Relaxed point defects in ZnGaSbTe (R3m)

Each is one defect in a periodic cell, named by the atoms that it adds and removes. Nearby atoms may have rearranged, and its site needn't be the most stable one. Unless it was free, the lattice is the bulk crystal's, which may come from another functional.

One Te vacancy (Ga12Sb12Te11Zn12, charge +2), relaxed in r2SCAN+rVV10:
47
Lattice="-8.6107 2.4857 -7.0605 -2.1527 -8.6999 -7.0605 -10.7634 1.2428 7.0605" pbc="T T T"
Sb -10.746 -6.206 -11.449
Ga -10.802 -3.709 -10.65
Te -4.328 -7.425 -8.02
Te -15.051 -3.693 -8.025
Te -10.758 -3.729 -7.99
Te -6.467 -3.733 -7.994
Te -8.588 -0.028 -8.016
Zn -12.909 -4.972 -7.097
Zn -8.617 -4.981 -7.095
Zn -10.772 -1.251 -7.093
Zn -15.051 -1.228 -7.053
Zn -4.332 -4.964 -7.043
Zn -6.461 -1.27 -7.043
Zn -16.798 -5.222 -6.901
Zn -9.056 2.236 -6.88
Sb -4.317 -4.955 -4.455
Sb -12.965 -4.933 -4.462
Sb -8.572 -4.95 -4.464
Sb -6.452 -1.261 -4.454
Sb -15.059 -1.241 -4.463
Sb -10.756 -1.207 -4.487
Sb -12.885 2.478 -4.484
Sb -17.243 -4.958 -4.403
Sb -19.382 -1.269 -4.396
Ga -10.766 -6.217 -4.028
Ga -15.074 -6.242 -3.618
Ga -6.44 -6.242 -3.634
Ga -17.188 -2.463 -3.591
Ga -8.632 -2.455 -3.637
Ga -4.303 -2.485 -3.588
Ga -12.88 -2.445 -3.631
Ga -15.013 1.248 -3.632
Ga -6.455 1.202 -3.596
Ga -10.754 1.251 -3.567
Te -12.958 -2.496 -0.969
Te -8.576 -2.489 -0.968
Te -15.091 1.207 -0.972
Te -4.301 -2.484 -0.94
Te -10.779 1.236 -0.915
Te -6.456 1.242 -0.935
Zn -12.933 -0.016 -0.022
Zn -8.607 0.006 -0.038
Zn -4.324 -0.01 -0.031
Zn -10.77 -3.24 0.166
Sb -8.599 -0.062 2.596
Sb -12.933 -0.012 2.581
Ga -10.787 -1.233 3.445

One Te vacancy (Ga12Sb12Te11Zn12, charge -2), loosely relaxed in r2SCAN+rVV10:
47
Lattice="-8.6107 2.4857 -7.0605 -2.1527 -8.6999 -7.0605 -10.7634 1.2428 7.0605" pbc="T T T"
Sb -10.709 -6.129 -11.673
Ga -10.725 -3.716 -10.618
Te -4.304 -7.419 -8.097
Te -15.009 -3.794 -7.953
Te -6.599 -3.761 -8.004
Te -8.559 0.304 -7.991
Te -10.755 -3.66 -7.934
Zn -17.448 -4.925 -7.453
Zn -6.564 -1.226 -7.139
Zn -10.665 -1.105 -7.075
Zn -8.72 -5.07 -6.929
Zn -12.842 -4.997 -6.878
Sb -17.275 -4.956 -4.712
Sb -19.415 -1.218 -4.558
Sb -4.281 -4.984 -4.503
Sb -15.094 -1.296 -4.498
Sb -6.503 -1.272 -4.49
Sb -10.767 -1.237 -4.459
Sb -12.928 2.491 -4.47
Sb -12.613 -5.173 -4.233
Sb -8.739 -5.09 -4.237
Ga -15.031 -6.117 -3.761
Ga -12.938 -2.594 -3.685
Ga -17.295 -2.518 -3.674
Ga -4.301 -2.476 -3.663
Ga -15.119 1.2 -3.665
Ga -6.453 1.25 -3.695
Ga -10.711 1.285 -3.697
Ga -6.428 -6.185 -3.592
Ga -8.628 -2.532 -3.552
Ga -10.291 -6.521 -2.338
Te -12.967 -2.482 -0.992
Te -4.323 -2.493 -0.965
Te -15.07 1.165 -0.971
Te -6.483 1.188 -0.974
Te -10.73 1.282 -0.975
Te -8.803 -2.638 -0.873
Zn -12.44 -6.546 -0.181
Zn -11.179 -4.351 -0.169
Zn -6.543 -3.759 -0.055
Zn -15.146 -3.701 -0.086
Zn -8.657 -0.071 0.047
Zn -12.888 -0.021 -0.044
Zn -4.28 0.006 -0.033
Sb -12.905 0.024 2.567
Sb -8.607 0.192 2.719
Ga -10.716 -1.209 3.448

One Te vacancy (Ga12Sb12Te11Zn12, charge +1, atomic moments summing to 0.4 μB), relaxed in r2SCAN+rVV10:
47
Lattice="-8.6107 2.4857 -7.0605 -2.1527 -8.6999 -7.0605 -10.7634 1.2428 7.0605" pbc="T T T"
Sb -10.739 -6.203 -11.489
Ga -10.793 -3.705 -10.672
Te -8.601 -0.027 -8.05
Te -4.326 -7.429 -8.049
Te -15.032 -3.716 -8.018
Te -10.758 -3.727 -8.009
Te -6.488 -3.742 -7.994
Zn -12.88 -4.996 -7.059
Zn -8.643 -4.992 -7.056
Zn -4.329 -4.965 -7.075
Zn -6.47 -1.26 -7.08
Zn -10.777 -1.247 -7.091
Zn -16.882 -5.185 -6.968
Zn -8.973 2.281 -6.954
Sb -4.319 -4.96 -4.479
Sb -6.457 -1.262 -4.48
Sb -15.062 -1.244 -4.476
Sb -10.749 -1.232 -4.483
Sb -12.905 2.488 -4.485
Sb -17.237 -4.962 -4.438
Sb -12.835 -5.015 -4.431
Sb -8.664 -5.007 -4.423
Sb -19.375 -1.261 -4.437
Ga -15.03 -6.205 -3.665
Ga -12.898 -2.502 -3.675
Ga -15.079 1.26 -3.678
Ga -6.468 -6.207 -3.645
Ga -17.196 -2.472 -3.6
Ga -8.607 -2.504 -3.645
Ga -4.297 -2.482 -3.61
Ga -10.761 1.245 -3.605
Ga -6.45 1.204 -3.61
Ga -10.74 -6.202 -3.248
Te -12.959 -2.498 -0.998
Te -8.58 -2.461 -0.96
Te -4.311 -2.488 -0.954
Te -15.093 1.205 -0.998
Te -10.777 1.238 -0.943
Te -6.458 1.244 -0.949
Zn -6.461 -3.729 -0.009
Zn -12.932 -0.017 -0.038
Zn -8.617 0.043 -0.004
Zn -4.322 -0.009 -0.034
Zn -10.775 -3.327 0.094
Sb -12.924 -0.006 2.569
Sb -8.608 0.094 2.624
Ga -10.735 -1.213 3.394

One Te vacancy (Ga12Sb12Te11Zn12, charge -1, atomic moments summing to 0.5 μB), loosely relaxed in r2SCAN+rVV10:
47
Lattice="-8.6107 2.4857 -7.0605 -2.1527 -8.6999 -7.0605 -10.7634 1.2428 7.0605" pbc="T T T"
Sb -10.687 -6.142 -11.648
Ga -10.751 -3.723 -10.621
Te -4.254 -7.433 -8.076
Te -6.582 -3.757 -7.999
Te -8.564 0.285 -8.007
Te -15.061 -3.792 -7.944
Te -10.766 -3.664 -7.939
Zn -17.522 -4.857 -7.454
Zn -6.567 -1.224 -7.137
Zn -10.674 -1.11 -7.075
Zn -8.716 -5.056 -6.963
Zn -12.835 -5.019 -6.907
Sb -17.265 -4.957 -4.694
Sb -4.29 -4.98 -4.498
Sb -19.408 -1.25 -4.515
Sb -15.075 -1.304 -4.475
Sb -6.495 -1.276 -4.488
Sb -10.749 -1.247 -4.457
Sb -12.922 2.494 -4.466
Sb -8.716 -5.071 -4.274
Sb -12.637 -5.147 -4.236
Ga -15.032 -6.146 -3.726
Ga -17.269 -2.53 -3.653
Ga -4.299 -2.477 -3.654
Ga -15.099 1.196 -3.655
Ga -6.432 1.236 -3.674
Ga -10.713 1.275 -3.712
Ga -6.431 -6.19 -3.581
Ga -12.913 -2.572 -3.645
Ga -8.616 -2.532 -3.544
Ga -10.506 -6.389 -2.584
Te -12.952 -2.495 -0.962
Te -4.321 -2.491 -0.958
Te -15.108 1.223 -0.976
Te -6.468 1.192 -0.964
Te -10.725 1.273 -0.984
Te -8.786 -2.646 -0.855
Zn -12.4 -6.682 -0.163
Zn -11.118 -4.298 -0.096
Zn -15.143 -3.712 -0.077
Zn -12.913 0.011 -0.058
Zn -6.523 -3.759 -0.034
Zn -8.651 -0.071 0.019
Zn -4.268 0.006 -0.025
Sb -12.906 0.017 2.555
Sb -8.593 0.149 2.693
Ga -10.719 -1.211 3.425

One Te vacancy (Ga12Sb12Te11Zn12, charge -3, atomic moments summing to 0.6 μB), loosely relaxed in r2SCAN+rVV10:
47
Lattice="-8.6107 2.4857 -7.0605 -2.1527 -8.6999 -7.0605 -10.7634 1.2428 7.0605" pbc="T T T"
Sb -10.692 -6.174 -11.606
Ga -10.714 -3.709 -10.664
Te -4.122 -7.503 -8.01
Te -15.198 -3.82 -7.954
Te -6.561 -3.792 -8.048
Te -10.79 -3.69 -7.971
Te -8.567 0.186 -7.997
Zn -17.98 -4.991 -7.434
Zn -4.366 -5.014 -7.145
Zn -6.535 -1.276 -7.149
Zn -10.68 -1.156 -7.094
Zn -8.7 -5.043 -6.983
Zn -12.969 -4.958 -6.949
Sb -17.236 -4.998 -4.673
Sb -19.405 -1.232 -4.652
Sb -4.297 -4.989 -4.495
Sb -15.096 -1.262 -4.515
Sb -10.761 -1.254 -4.466
Sb -6.474 -1.242 -4.494
Sb -12.925 2.487 -4.459
Sb -12.67 -5.122 -4.298
Sb -8.709 -5.042 -4.313
Ga -15.023 -6.148 -3.659
Ga -12.955 -2.56 -3.673
Ga -17.289 -2.525 -3.72
Ga -4.293 -2.48 -3.658
Ga -15.153 1.239 -3.665
Ga -10.725 1.262 -3.666
Ga -6.45 -6.19 -3.569
Ga -8.591 -2.509 -3.572
Ga -6.413 1.264 -3.616
Ga -10.488 -6.099 -2.346
Te -12.987 -2.452 -0.98
Te -4.323 -2.496 -0.96
Te -15.082 1.173 -0.971
Te -10.731 1.264 -0.951
Te -8.758 -2.571 -0.895
Te -6.437 1.174 -0.919
Zn -11.127 -4.311 -0.37
Zn -6.543 -3.785 -0.074
Zn -11.955 -6.76 -0.028
Zn -12.913 0.006 -0.021
Zn -4.186 0.021 -0.025
Zn -8.634 -0.062 0.115
Sb -12.884 0.009 2.59
Sb -8.616 0.276 2.757
Ga -10.677 -1.244 3.427

One Sb vacancy (Ga12Sb11Te12Zn12, charge +3), relaxed in r2SCAN+rVV10:
47
Lattice="-8.6107 2.4857 -7.0605 -2.1527 -8.6999 -7.0605 -10.7634 1.2428 7.0605" pbc="T T T"
Ga -10.752 -3.179 -10.477
Te -4.369 -7.413 -7.991
Te -10.771 -3.771 -7.958
Te -15.099 -3.716 -7.967
Te -6.438 -3.711 -7.961
Te -8.608 -0.079 -7.993
Zn -17.23 -5.014 -7.103
Zn -12.989 -4.961 -7.061
Zn -8.564 -4.948 -7.067
Zn -10.815 -1.24 -7.092
Sb -12.9 -4.976 -4.461
Sb -8.609 -4.973 -4.466
Sb -4.365 -4.968 -4.498
Sb -17.18 -4.888 -4.496
Sb -19.283 -1.252 -4.494
Sb -10.728 -1.32 -4.489
Sb -6.486 -1.299 -4.488
Sb -15.053 -1.235 -4.466
Sb -12.967 2.557 -4.488
Ga -15.055 -6.209 -3.62
Ga -10.749 -6.21 -3.618
Ga -12.933 -2.498 -3.604
Ga -4.282 -2.476 -3.606
Ga -15.087 1.234 -3.604
Ga -6.478 -6.186 -3.532
Ga -17.163 -2.453 -3.522
Ga -8.598 -2.521 -3.534
Ga -11.204 0.989 -3.455
Ga -5.981 0.982 -3.422
Te -10.742 -6.204 -0.935
Te -12.895 -2.458 -0.945
Te -8.613 -2.513 -0.909
Te -4.329 -2.493 -0.947
Te -15.043 1.243 -0.947
Te -10.746 1.257 -0.921
Te -6.502 1.258 -0.904
Zn -15.016 -3.682 -0.043
Zn -10.799 -3.719 -0.044
Zn -6.465 -3.73 0
Zn -8.636 -0.062 -0.004
Zn -17.164 0.025 -0.034
Zn -12.921 0.004 0.002
Zn -4.333 -0.036 -0.033
Sb -12.91 0.004 2.601
Sb -8.606 0.013 2.595
Ga -10.753 -1.236 3.436
Zn -10.793 1.225 6.376

One Sb vacancy (Ga12Sb11Te12Zn12, charge -3), relaxed in r2SCAN+rVV10:
47
Lattice="-8.6107 2.4857 -7.0605 -2.1527 -8.6999 -7.0605 -10.7634 1.2428 7.0605" pbc="T T T"
Zn -10.569 -6.096 -13.665
Ga -11.017 -4.637 -11.4
Te -10.768 -3.73 -8.116
Te -6.508 -3.756 -8.044
Te -15.039 -3.73 -8.008
Te -4.236 -7.483 -7.925
Te -8.595 0.08 -7.924
Zn -8.722 -5.037 -7.096
Zn -4.384 -4.967 -7.04
Zn -17.19 -4.932 -7.022
Zn -12.829 -4.889 -7.007
Zn -10.731 -1.308 -7.034
Zn -6.492 -1.309 -7.047
Sb -8.653 -4.995 -4.477
Sb -17.499 -5.039 -4.429
Sb -4.234 -5.01 -4.441
Sb -12.977 -4.863 -4.395
Sb -19.572 -1.454 -4.422
Sb -15.062 -1.238 -4.45
Sb -6.454 -1.169 -4.445
Sb -10.666 -0.987 -4.409
Sb -12.653 2.445 -4.409
Ga -7.364 1.469 -4.324
Ga -6.452 -6.206 -3.681
Ga -17.281 -2.524 -3.676
Ga -8.602 -2.482 -3.678
Ga -10.835 -6.252 -3.636
Ga -15.2 -6.141 -3.555
Ga -4.302 -2.487 -3.629
Ga -12.819 -2.349 -3.564
Ga -14.903 1.261 -3.562
Ga -10.073 1.645 -3.488
Te -6.469 1.236 -1.061
Te -10.73 -6.185 -0.963
Te -12.912 -2.466 -0.894
Te -8.597 -2.458 -0.947
Te -4.281 -2.47 -0.928
Te -15.037 1.238 -0.889
Te -10.695 1.285 -0.819
Zn -10.719 -3.709 0.046
Zn -6.447 -3.72 -0.018
Zn -4.356 0.059 0.027
Zn -12.874 0.015 0.061
Zn -8.5 0.034 0.056
Sb -8.547 -0.101 2.667
Sb -12.865 0.029 2.67
Ga -10.766 -1.395 3.502

One Sb vacancy (Ga12Sb11Te12Zn12, charge +1), relaxed in r2SCAN+rVV10:
47
Lattice="-8.6107 2.4857 -7.0605 -2.1527 -8.6999 -7.0605 -10.7634 1.2428 7.0605" pbc="T T T"
Ga -11.079 -4.368 -10.671
Te -4.346 -7.413 -7.959
Te -15.074 -3.714 -8.022
Te -10.83 -3.707 -8.013
Te -6.476 -3.743 -7.976
Te -8.601 -0.108 -8.009
Zn -17.204 -4.984 -7.119
Zn -8.694 -4.909 -7.088
Zn -12.929 -4.924 -6.977
Zn -10.813 -1.212 -6.991
Sb -8.707 -4.957 -4.485
Sb -4.259 -5.027 -4.457
Sb -17.17 -4.923 -4.494
Sb -15.083 -1.216 -4.479
Sb -12.881 -4.812 -4.39
Sb -19.584 -1.592 -4.426
Sb -6.461 -1.414 -4.447
Sb -10.676 -0.826 -4.407
Sb -12.876 2.568 -4.442
Ga -10.829 -6.296 -3.68
Ga -6.515 -6.099 -3.657
Ga -14.996 -6.163 -3.595
Ga -8.759 -2.463 -3.606
Ga -4.205 -2.541 -3.595
Ga -17.251 -2.448 -3.57
Ga -12.821 -2.259 -3.572
Ga -15.01 1.245 -3.577
Ga -10.408 1.905 -3.588
Ga -5.984 0.917 -3.445
Te -10.75 -6.22 -0.971
Te -8.674 -2.511 -0.926
Te -4.331 -2.471 -0.935
Te -12.9 -2.43 -0.913
Te -15.039 1.236 -0.912
Te -10.738 1.349 -0.937
Te -6.529 1.265 -0.924
Zn -10.816 -3.75 0.04
Zn -15.05 -3.664 0.014
Zn -6.504 -3.727 -0.037
Zn -17.171 -0.015 0.005
Zn -12.864 0.043 0.007
Zn -8.692 -0.039 -0.009
Zn -4.35 -0.009 0.014
Sb -8.627 -0.134 2.602
Sb -12.845 0.029 2.617
Ga -10.819 -1.498 3.399
Zn -10.78 1.192 6.414

One Sb vacancy (Ga12Sb11Te12Zn12, charge -1), relaxed in r2SCAN+rVV10:
47
Lattice="-8.6107 2.4857 -7.0605 -2.1527 -8.6999 -7.0605 -10.7634 1.2428 7.0605" pbc="T T T"
Ga -11.106 -4.219 -10.708
Te -4.359 -7.397 -7.976
Te -6.508 -3.75 -8.018
Te -15.097 -3.747 -8.005
Te -10.792 -3.702 -7.998
Te -8.581 -0.087 -7.98
Zn -8.692 -5.026 -7.084
Zn -17.223 -5.003 -7.025
Zn -12.91 -4.93 -7.009
Zn -4.324 -4.885 -7.022
Zn -6.385 -1.296 -7.014
Zn -10.799 -1.236 -6.945
Sb -8.718 -5.034 -4.475
Sb -15.08 -1.246 -4.47
Sb -17.539 -5.034 -4.43
Sb -4.355 -4.94 -4.422
Sb -12.995 -4.832 -4.406
Sb -19.594 -1.49 -4.432
Sb -6.454 -1.299 -4.415
Sb -10.635 -0.885 -4.364
Sb -12.549 2.419 -4.367
Ga -10.899 -6.296 -3.691
Ga -6.53 -6.245 -3.67
Ga -8.672 -2.529 -3.671
Ga -7.059 1.201 -3.666
Ga -15.227 -6.113 -3.636
Ga -17.296 -2.525 -3.639
Ga -4.236 -2.447 -3.618
Ga -12.804 -2.299 -3.602
Ga -14.856 1.251 -3.6
Ga -9.688 1.872 -3.59
Te -10.75 -6.206 -0.968
Te -6.456 1.201 -0.952
Te -10.602 1.343 -0.971
Te -8.633 -2.499 -0.945
Te -4.296 -2.477 -0.939
Te -12.905 -2.431 -0.92
Te -15.006 1.223 -0.919
Zn -10.787 -3.713 0.032
Zn -6.475 -3.745 -0.032
Zn -8.578 -0.01 0.047
Zn -12.795 0.064 -0.018
Zn -4.329 -0.031 0.111
Sb -8.534 -0.141 2.648
Sb -12.814 0.061 2.612
Ga -10.762 -1.433 3.419
Zn -10.787 1.22 6.435

One Sb vacancy (Ga12Sb11Te12Zn12, charge -2, atomic moments summing to 0.6 μB), relaxed in r2SCAN+rVV10:
47
Lattice="-8.6107 2.4857 -7.0605 -2.1527 -8.6999 -7.0605 -10.7634 1.2428 7.0605" pbc="T T T"
Ga -10.839 -4.561 -10.855
Te -10.768 -3.776 -8.069
Te -4.355 -7.41 -7.966
Te -15.056 -3.746 -7.998
Te -6.482 -3.735 -7.98
Te -8.603 -0.068 -7.969
Zn -17.169 -4.99 -6.99
Zn -12.874 -4.966 -7.027
Zn -8.681 -5.009 -7.045
Zn -4.328 -4.912 -6.952
Zn -10.826 -1.316 -7.027
Zn -6.424 -1.283 -6.955
Sb -15.058 -1.24 -4.453
Sb -4.14 -5.055 -4.365
Sb -17.424 -5.012 -4.401
Sb -8.601 -4.966 -4.434
Sb -12.927 -4.903 -4.412
Sb -19.514 -1.402 -4.398
Sb -10.699 -1.058 -4.425
Sb -6.446 -1.062 -4.365
Sb -12.73 2.452 -4.435
Ga -7.222 1.595 -3.81
Ga -6.403 -6.207 -3.669
Ga -4.348 -2.515 -3.682
Ga -8.577 -2.441 -3.666
Ga -10.152 1.604 -3.67
Ga -10.775 -6.22 -3.622
Ga -15.153 -6.148 -3.639
Ga -17.244 -2.498 -3.631
Ga -12.842 -2.387 -3.589
Ga -14.945 1.255 -3.59
Te -4.309 -2.486 -0.962
Te -6.511 1.266 -1.018
Te -10.731 -6.196 -0.901
Te -12.911 -2.463 -0.91
Te -8.612 -2.471 -0.934
Te -15.044 1.235 -0.913
Te -10.71 1.277 -0.946
Zn -6.46 -3.737 -0.016
Zn -12.861 0.032 0.017
Zn -8.586 0.033 0.033
Zn -4.404 -0.011 0.021
Zn -10.755 -3.677 0.075
Sb -12.884 0.019 2.637
Sb -8.557 -0.043 2.648
Ga -10.75 -1.35 3.417
Zn -10.783 1.232 6.531

One Sb vacancy (Ga12Sb11Te12Zn12, charge -4, atomic moments summing to 0.6 μB), relaxed in r2SCAN+rVV10:
47
Lattice="-8.6107 2.4857 -7.0605 -2.1527 -8.6999 -7.0605 -10.7634 1.2428 7.0605" pbc="T T T"
Zn -10.653 -6.146 -13.573
Ga -10.864 -4.727 -11.257
Te -10.759 -3.738 -8.088
Te -15.033 -3.737 -8.015
Te -6.482 -3.742 -8.026
Te -4.252 -7.496 -7.947
Te -8.613 0.068 -7.945
Zn -8.694 -5.022 -7.075
Zn -4.367 -4.997 -7.02
Zn -17.195 -4.926 -7.02
Zn -12.831 -4.933 -7.022
Zn -10.746 -1.313 -7.037
Zn -6.506 -1.283 -7.02
Sb -8.596 -4.959 -4.459
Sb -15.065 -1.24 -4.456
Sb -4.14 -5.08 -4.421
Sb -17.441 -5.038 -4.424
Sb -12.948 -4.92 -4.407
Sb -19.543 -1.4 -4.418
Sb -6.467 -1.051 -4.419
Sb -10.717 -1.037 -4.42
Sb -12.72 2.425 -4.422
Ga -7.363 1.646 -4.181
Ga -6.402 -6.22 -3.695
Ga -17.267 -2.515 -3.681
Ga -4.368 -2.526 -3.686
Ga -8.589 -2.429 -3.691
Ga -15.172 -6.16 -3.572
Ga -10.767 -6.216 -3.604
Ga -12.842 -2.399 -3.589
Ga -14.957 1.266 -3.587
Ga -10.122 1.616 -3.636
Te -8.597 -2.453 -0.953
Te -4.289 -2.472 -0.957
Te -6.471 1.249 -1.033
Te -10.759 -6.202 -0.937
Te -12.914 -2.476 -0.908
Te -15.052 1.243 -0.905
Te -10.724 1.27 -0.892
Zn -10.717 -3.715 0.045
Zn -6.44 -3.72 -0.026
Zn -12.873 0.02 0.042
Zn -8.54 0.051 0.034
Zn -4.365 0.053 0.021
Sb -8.58 -0.05 2.65
Sb -12.905 0.008 2.654
Ga -10.768 -1.356 3.487

One Zn vacancy (Ga12Sb12Te12Zn11, charge -2), relaxed in r2SCAN+rVV10:
47
Lattice="-8.6107 2.4857 -7.0605 -2.1527 -8.6999 -7.0605 -10.7634 1.2428 7.0605" pbc="T T T"
Sb -10.766 -6.217 -11.766
Ga -10.739 -3.827 -10.686
Te -4.17 -7.556 -7.953
Te -15.055 -3.739 -7.991
Te -10.759 -3.721 -7.995
Te -6.456 -3.726 -7.994
Te -8.63 0.168 -7.951
Zn -4.332 -5.08 -7.116
Zn -8.614 -4.975 -7.067
Zn -17.282 -4.914 -7.101
Zn -10.691 -1.207 -7.113
Zn -6.572 -1.213 -7.111
Zn -12.902 -4.98 -7.038
Sb -17.221 -4.982 -4.468
Sb -4.27 -4.981 -4.48
Sb -19.384 -1.239 -4.464
Sb -10.76 -1.221 -4.473
Sb -6.455 -1.211 -4.476
Sb -12.899 2.475 -4.466
Sb -12.917 -4.993 -4.425
Sb -8.603 -4.972 -4.45
Sb -15.062 -1.246 -4.448
Ga -6.427 -6.21 -3.62
Ga -17.229 -2.491 -3.612
Ga -12.891 -2.492 -3.598
Ga -8.596 -2.468 -3.618
Ga -4.305 -2.485 -3.625
Ga -15.062 1.256 -3.596
Ga -10.674 1.293 -3.618
Ga -6.53 1.311 -3.626
Ga -15.091 -6.209 -3.513
Ga -10.737 -6.2 -3.51
Te -10.872 -6.277 -0.89
Te -12.915 -2.508 -0.922
Te -8.612 -2.478 -0.932
Te -4.306 -2.481 -0.942
Te -15.085 1.249 -0.92
Te -10.767 1.238 -0.928
Te -6.45 1.24 -0.933
Zn -10.745 -3.814 -0.035
Zn -6.456 -3.729 -0.006
Zn -12.938 -0.016 0.001
Zn -8.607 0.005 0.021
Zn -4.24 0.049 -0.046
Sb -12.899 0.005 2.613
Sb -8.626 0.01 2.632
Ga -10.765 -1.268 3.548

One Ga vacancy (Ga11Sb12Te12Zn12, charge -3), loosely relaxed in r2SCAN+rVV10:
47
Lattice="-8.6107 2.4857 -7.0605 -2.1527 -8.6999 -7.0605 -10.7634 1.2428 7.0605" pbc="T T T"
Sb -10.753 -6.217 -11.499
Ga -10.736 -3.716 -10.641
Te -4.281 -7.483 -8.02
Te -10.76 -3.751 -7.977
Te -15.06 -3.749 -8.003
Te -6.453 -3.731 -7.994
Te -8.616 0.02 -8.019
Zn -21.428 -4.923 -7.053
Zn -17.306 -4.916 -7.071
Zn -15.105 -1.269 -7.062
Zn -10.754 -1.252 -7.068
Zn -12.958 -4.996 -6.937
Zn -8.576 -4.959 -6.919
Sb -17.18 -4.976 -4.459
Sb -4.299 -4.994 -4.464
Sb -10.761 -1.278 -4.457
Sb -19.362 -1.209 -4.454
Sb -6.472 -1.229 -4.463
Sb -12.944 2.496 -4.458
Sb -12.606 -5.235 -4.365
Sb -15.041 -1.229 -4.45
Sb -8.83 -5.107 -4.343
Ga -14.954 -6.173 -3.686
Ga -6.527 -6.148 -3.663
Ga -12.922 -2.668 -3.72
Ga -8.58 -2.59 -3.666
Ga -15.227 1.325 -3.717
Ga -17.204 -2.477 -3.629
Ga -4.305 -2.487 -3.639
Ga -10.786 1.226 -3.623
Ga -6.422 1.256 -3.577
Te -10.761 -6.213 -1.028
Te -12.903 -2.517 -0.978
Te -4.315 -2.491 -0.95
Te -10.779 1.227 -0.954
Te -15.083 1.269 -0.978
Te -8.619 -2.482 -0.946
Te -6.479 1.246 -0.914
Zn -15.046 -3.75 -0.024
Zn -10.763 -3.831 -0.009
Zn -17.221 0.021 -0.025
Zn -12.955 -0.025 -0.045
Zn -4.308 0.014 -0.01
Zn -8.651 -0.044 0.127
Sb -12.922 -0.009 2.577
Sb -8.676 0.398 2.693
Ga -10.664 -1.168 3.372

One Ga vacancy (Ga11Sb12Te12Zn12, charge -2, atomic moments summing to 0.6 μB), loosely relaxed in r2SCAN+rVV10:
47
Lattice="-8.6107 2.4857 -7.0605 -2.1527 -8.6999 -7.0605 -10.7634 1.2428 7.0605" pbc="T T T"
Sb -10.734 -6.208 -11.519
Ga -10.762 -3.709 -10.657
Te -4.259 -7.477 -8.016
Te -15.059 -3.753 -7.98
Te -10.771 -3.735 -7.991
Te -6.476 -3.74 -7.981
Te -8.602 0.035 -8.016
Zn -17.299 -4.933 -7.06
Zn -15.105 -1.268 -7.061
Zn -10.742 -1.245 -7.073
Zn -8.625 -4.99 -7.016
Zn -12.948 -4.998 -6.939
Sb -17.166 -4.998 -4.451
Sb -4.335 -4.983 -4.469
Sb -10.787 -1.262 -4.46
Sb -6.48 -1.273 -4.469
Sb -19.374 -1.184 -4.451
Sb -12.945 2.467 -4.461
Sb -12.566 -5.217 -4.367
Sb -8.786 -5.079 -4.398
Sb -15.067 -1.247 -4.444
Ga -14.936 -6.181 -3.671
Ga -12.944 -2.662 -3.707
Ga -15.232 1.298 -3.702
Ga -6.539 -6.211 -3.615
Ga -8.643 -2.564 -3.61
Ga -17.241 -2.495 -3.627
Ga -4.31 -2.493 -3.611
Ga -10.769 1.238 -3.623
Ga -6.429 1.222 -3.597
Te -10.712 -6.186 -1.04
Te -12.908 -2.514 -0.971
Te -10.774 1.235 -0.957
Te -15.08 1.26 -0.97
Te -8.617 -2.465 -0.917
Te -4.307 -2.488 -0.934
Te -6.468 1.225 -0.932
Zn -12.947 -0.024 -0.052
Zn -12.794 -7.398 -0.019
Zn -10.764 -3.814 -0.004
Zn -15.057 -3.748 -0.033
Zn -17.225 0.013 -0.033
Zn -4.291 0.017 -0.015
Zn -8.649 -0.016 0.127
Sb -12.912 -0.004 2.573
Sb -8.64 0.422 2.696
Ga -10.663 -1.149 3.389

One interstitial Te atom (Ga12Sb12Te13Zn12, charge -2), loosely relaxed in r2SCAN+rVV10:
49
Lattice="-8.6107 2.4857 -7.0605 -2.1527 -8.6999 -7.0605 -10.7634 1.2428 7.0605" pbc="T T T"
Sb -10.702 -6.05 -11.515
Ga -10.788 -3.631 -10.596
Te -4.266 -7.562 -8.068
Te -15.125 -3.767 -7.996
Te -6.496 -3.774 -7.939
Te -10.829 -3.734 -7.938
Zn -4.38 -5.12 -7.079
Zn -17.263 -5.022 -7.078
Zn -12.963 -5.012 -7.095
Zn -21.417 -4.97 -7.044
Zn -8.669 -4.969 -7.041
Zn -11.257 -1.335 -6.965
Zn -15.526 -1.395 -6.914
Te -8.071 -0.074 -6.894
Sb -17.237 -4.967 -4.464
Sb -8.617 -4.953 -4.459
Sb -12.943 -4.933 -4.495
Sb -4.319 -4.907 -4.463
Sb -19.401 -1.259 -4.547
Sb -10.729 -1.213 -4.458
Sb -12.932 2.54 -4.502
Sb -15.162 -1.302 -4.377
Sb -6.128 -1.374 -4.26
Ga -15.128 1.261 -3.783
Ga -10.698 1.336 -3.789
Ga -15.051 -6.283 -3.724
Ga -10.784 -6.19 -3.691
Ga -8.49 -2.429 -3.67
Ga -6.473 1.19 -3.668
Ga -6.443 -6.177 -3.607
Ga -12.89 -2.45 -3.606
Ga -17.306 -2.493 -3.524
Ga -3.917 -2.5 -3.289
Te -1.677 -2.4 -1.87
Te -14.997 1.277 -1.147
Te -10.617 1.305 -1.14
Te -10.753 -6.225 -1.032
Te -13.037 -2.506 -0.957
Te -8.801 -2.471 -0.986
Te -6.427 1.28 -0.966
Te -4.851 -2.541 -0.582
Zn -12.782 0.106 -0.49
Zn -10.911 -3.784 -0.084
Zn -8.56 0.01 -0.07
Zn -4.324 -0.02 -0.03
Zn -16.677 -0.173 0.19
Sb -13.019 0.139 2.028
Sb -8.694 0.024 2.525
Ga -10.969 -1.179 3.026
